Relaxed structures from a DFT study of Ru (P63/mmc); in biaxial tension in (0001)

They can include metastable forms, forms that only their symmetry keeps from distorting, and reference structures, such as a clean host or a free molecule. Many lattices were held, and may come from another functional.

The crystal (Ru), relaxed in r2SCAN with its biaxial tensile strain held at 0.8% and its other strains free:
{"group": "P6_3/mmc", "cell": {"a": 2.726, "c": 4.242}, "sites": [["Ru", "2c", "1/3", "2/3", 0.25]]}

The crystal (Ru), relaxed in r2SCAN with its biaxial tensile strain held at 2% and its other strains free:
{"group": "P6_3/mmc", "cell": {"a": 2.758, "c": 4.214}, "sites": [["Ru", "2c", "1/3", "2/3", 0.25]]}

The crystal (Ru), relaxed in r2SCAN with its biaxial tensile strain held at 4% and its other strains free:
{"group": "P6_3/mmc", "cell": {"a": 2.812, "c": 4.167}, "sites": [["Ru", "2c", "1/3", "2/3", 0.25]]}

The crystal (Ru), relaxed in r2SCAN with its biaxial tensile strain held at 6% and its other strains free:
{"group": "P6_3/mmc", "cell": {"a": 2.866, "c": 4.117}, "sites": [["Ru", "2c", "1/3", "2/3", 0.25]]}

The crystal (Ru), relaxed in r2SCAN with its biaxial tensile strain held at 8% and its other strains free:
{"group": "P6_3/mmc", "cell": {"a": 2.921, "c": 4.061}, "sites": [["Ru", "2c", "1/3", "2/3", 0.25]]}

The crystal (Ru), relaxed in r2SCAN with its biaxial tensile strain held at 10% and its other strains free:
{"group": "P6_3/mmc", "cell": {"a": 2.975, "c": 4.0}, "sites": [["Ru", "2c", "1/3", "2/3", 0.25]]}

The crystal (Ru), relaxed in r2SCAN with its biaxial tensile strain held at 14% and its other strains free:
{"group": "P6_3/mmc", "cell": {"a": 3.083, "c": 3.855}, "sites": [["Ru", "2c", "1/3", "2/3", 0.25]]}

The crystal (Ru), relaxed in r2SCAN with its biaxial tensile strain held at 16% and its other strains free:
{"group": "P6_3/mmc", "cell": {"a": 3.137, "c": 3.762}, "sites": [["Ru", "2c", "1/3", "2/3", 0.25]]}

The crystal (Ru), relaxed in r2SCAN with its biaxial tensile strain held at 12% and its other strains free:
{"group": "P6_3/mmc", "cell": {"a": 3.029, "c": 3.928}, "sites": [["Ru", "2c", "1/3", "2/3", 0.25]]}

The crystal (Ru), relaxed in PBEsol with its biaxial tensile strain held at 0.8% and its other strains free:
{"group": "P6_3/mmc", "cell": {"a": 2.713, "c": 4.228}, "sites": [["Ru", "2c", "1/3", "2/3", 0.25]]}

The crystal (Ru), relaxed in PBEsol with its biaxial tensile strain held at 2% and its other strains free:
{"group": "P6_3/mmc", "cell": {"a": 2.746, "c": 4.201}, "sites": [["Ru", "2c", "1/3", "2/3", 0.25]]}

The crystal (Ru), relaxed in PBEsol with its biaxial tensile strain held at 4% and its other strains free:
{"group": "P6_3/mmc", "cell": {"a": 2.799, "c": 4.155}, "sites": [["Ru", "2c", "1/3", "2/3", 0.25]]}

The crystal (Ru), relaxed in PBEsol with its biaxial tensile strain held at 6% and its other strains free:
{"group": "P6_3/mmc", "cell": {"a": 2.853, "c": 4.106}, "sites": [["Ru", "2c", "1/3", "2/3", 0.25]]}

The crystal (Ru), relaxed in PBEsol with its biaxial tensile strain held at 8% and its other strains free:
{"group": "P6_3/mmc", "cell": {"a": 2.907, "c": 4.051}, "sites": [["Ru", "2c", "1/3", "2/3", 0.25]]}

The crystal (Ru), relaxed in PBEsol with its biaxial tensile strain held at 10% and its other strains free:
{"group": "P6_3/mmc", "cell": {"a": 2.961, "c": 3.992}, "sites": [["Ru", "2c", "1/3", "2/3", 0.25]]}

The crystal (Ru), relaxed in PBEsol with its biaxial tensile strain held at 12% and its other strains free:
{"group": "P6_3/mmc", "cell": {"a": 3.015, "c": 3.922}, "sites": [["Ru", "2c", "1/3", "2/3", 0.25]]}

The crystal (Ru), relaxed in PBEsol with its biaxial tensile strain held at 14% and its other strains free:
{"group": "P6_3/mmc", "cell": {"a": 3.069, "c": 3.851}, "sites": [["Ru", "2c", "1/3", "2/3", 0.25]]}

The crystal (Ru), relaxed in PBEsol with its biaxial tensile strain held at 16% and its other strains free:
{"group": "P6_3/mmc", "cell": {"a": 3.122, "c": 3.761}, "sites": [["Ru", "2c", "1/3", "2/3", 0.25]]}

The crystal (Ru), relaxed in PBEsol with its biaxial tensile strain held at 15% and its other strains free:
{"group": "P6_3/mmc", "cell": {"a": 3.096, "c": 3.811}, "sites": [["Ru", "2c", "1/3", "2/3", 0.25]]}

The crystal (Ru), relaxed in PBEsol with its biaxial tensile strain held at 13.02% and its other strains free:
{"group": "P6_3/mmc", "cell": {"a": 3.042, "c": 3.886}, "sites": [["Ru", "2c", "1/3", "2/3", 0.25]]}

The crystal (Ru), relaxed in RPBE with its biaxial tensile strain held at 0.8% and its other strains free:
{"group": "P6_3/mmc", "cell": {"a": 2.757, "c": 4.293}, "sites": [["Ru", "2c", "1/3", "2/3", 0.25]]}

The crystal (Ru), relaxed in RPBE with its biaxial tensile strain held at 2% and its other strains free:
{"group": "P6_3/mmc", "cell": {"a": 2.79, "c": 4.266}, "sites": [["Ru", "2c", "1/3", "2/3", 0.25]]}

The crystal (Ru), relaxed in RPBE with its biaxial tensile strain held at 4% and its other strains free:
{"group": "P6_3/mmc", "cell": {"a": 2.844, "c": 4.22}, "sites": [["Ru", "2c", "1/3", "2/3", 0.25]]}

The crystal (Ru), relaxed in RPBE with its biaxial tensile strain held at 6% and its other strains free:
{"group": "P6_3/mmc", "cell": {"a": 2.899, "c": 4.171}, "sites": [["Ru", "2c", "1/3", "2/3", 0.25]]}

The crystal (Ru), relaxed in RPBE with its biaxial tensile strain held at 8% and its other strains free:
{"group": "P6_3/mmc", "cell": {"a": 2.954, "c": 4.117}, "sites": [["Ru", "2c", "1/3", "2/3", 0.25]]}

The crystal (Ru), relaxed in RPBE with its biaxial tensile strain held at 10% and its other strains free:
{"group": "P6_3/mmc", "cell": {"a": 3.008, "c": 4.058}, "sites": [["Ru", "2c", "1/3", "2/3", 0.25]]}

The crystal (Ru), relaxed in RPBE with its biaxial tensile strain held at 14% and its other strains free:
{"group": "P6_3/mmc", "cell": {"a": 3.118, "c": 3.916}, "sites": [["Ru", "2c", "1/3", "2/3", 0.25]]}

The crystal (Ru), relaxed in RPBE with its biaxial tensile strain held at 16% and its other strains free:
{"group": "P6_3/mmc", "cell": {"a": 3.173, "c": 3.829}, "sites": [["Ru", "2c", "1/3", "2/3", 0.25]]}

The crystal (Ru), relaxed in RPBE with its biaxial tensile strain held at 12% and its other strains free:
{"group": "P6_3/mmc", "cell": {"a": 3.063, "c": 3.987}, "sites": [["Ru", "2c", "1/3", "2/3", 0.25]]}
